Relaxed crystal structures

GdRu2AlC (Cmcm), relaxed in r2SCAN:
{"group": "Cmcm", "cell": {"a": 3.945, "b": 11.114, "c": 7.208}, "sites": [["Gd", "4c", 0, 0.4503, 0.25], ["Ru", "8f", 0, 0.1629, 0.0562], ["Al", "4c", 0, 0.727, 0.25], ["C", "4a", 0, 0, 0]]}

GdRu2Si2 (I4/mmm), relaxed in r2SCAN:
{"group": "I4/mmm", "cell": {"a": 4.173, "c": 9.607}, "sites": [["Gd", "2a", 0, 0, 0], ["Ru", "4d", 0, 0.5, 0.25], ["Si", "4e", 0, 0, 0.3663]]}

ThRu3B2 (P6/mmm), no spin, relaxed in r2SCAN:
{"group": "P6/mmm", "cell": {"a": 5.515, "c": 3.075}, "sites": [["Th", "1a", 0, 0, 0], ["Ru", "3g", 0.5, 0, 0.5], ["B", "2c", "1/3", "2/3", 0]]}

GdRu2B2 (Fddd), relaxed in r2SCAN:
{"group": "Fddd", "origin": 2, "cell": {"a": 6.58, "b": 8.952, "c": 9.786}, "sites": [["Gd", "8a", 0.125, 0.125, 0.125], ["Ru", "16g", 0.125, 0.125, 0.487], ["B", "16f", 0.125, 0.4382, 0.125]]}

GdRu3C (Pm-3m), relaxed in r2SCAN:
{"group": "Pm-3m", "cell": {"a": 4.15}, "sites": [["Gd", "1a", 0, 0, 0], ["Ru", "3c", 0, 0.5, 0.5], ["C", "1b", 0.5, 0.5, 0.5]]}

ThRu3C (Pm-3m), no spin, relaxed in r2SCAN:
{"group": "Pm-3m", "cell": {"a": 4.21}, "sites": [["Th", "1a", 0, 0, 0], ["Ru", "3c", 0, 0.5, 0.5], ["C", "1b", 0.5, 0.5, 0.5]]}

Gd2Ru6BC (Fm-3m), relaxed in r2SCAN:
{"group": "Fm-3m", "cell": {"a": 8.346}, "sites": [["Gd", "8c", 0.25, 0.25, 0.25], ["Ru", "24e", 0.2463, 0, 0], ["C", "4a", 0, 0, 0], ["B", "4b", 0.5, 0.5, 0.5]]}

Th2Ru6BC (Fm-3m), no spin, relaxed in r2SCAN:
{"group": "Fm-3m", "cell": {"a": 8.447}, "sites": [["Th", "8c", 0.25, 0.25, 0.25], ["Ru", "24e", 0.2466, 0, 0], ["C", "4a", 0, 0, 0], ["B", "4b", 0.5, 0.5, 0.5]]}

LaGdRu6C2 (Fm-3m), relaxed in r2SCAN:
{"group": "Fm-3m", "cell": {"a": 8.361}, "sites": [["Gd", "4a", 0, 0, 0], ["La", "4b", 0.5, 0.5, 0.5], ["Ru", "24d", 0, 0.25, 0.25], ["C", "8c", 0.25, 0.25, 0.25]]}

GdScRu6C2 (Fm-3m), relaxed in r2SCAN:
{"group": "Fm-3m", "cell": {"a": 8.207}, "sites": [["Gd", "4a", 0, 0, 0], ["Sc", "4b", 0.5, 0.5, 0.5], ["Ru", "24d", 0, 0.25, 0.25], ["C", "8c", 0.25, 0.25, 0.25]]}

CeGdRu6C2 (Fm-3m), relaxed in r2SCAN:
{"group": "Fm-3m", "cell": {"a": 8.303}, "sites": [["Gd", "4a", 0, 0, 0], ["Ce", "4b", 0.5, 0.5, 0.5], ["Ru", "24d", 0, 0.25, 0.25], ["C", "8c", 0.25, 0.25, 0.25]]}

GdRuOs (Imma), relaxed in r2SCAN:
{"group": "Imma", "cell": {"a": 5.159, "b": 5.446, "c": 7.734}, "sites": [["Gd", "4e", 0, 0.25, 0.6229], ["Ru", "4a", 0, 0, 0], ["Os", "4c", 0.25, 0.25, 0.25]]}

GdURu6C2 (Fm-3m), relaxed in r2SCAN:
{"group": "Fm-3m", "cell": {"a": 8.281}, "sites": [["Gd", "4a", 0, 0, 0], ["U", "4b", 0.5, 0.5, 0.5], ["Ru", "24d", 0, 0.25, 0.25], ["C", "8c", 0.25, 0.25, 0.25]]}
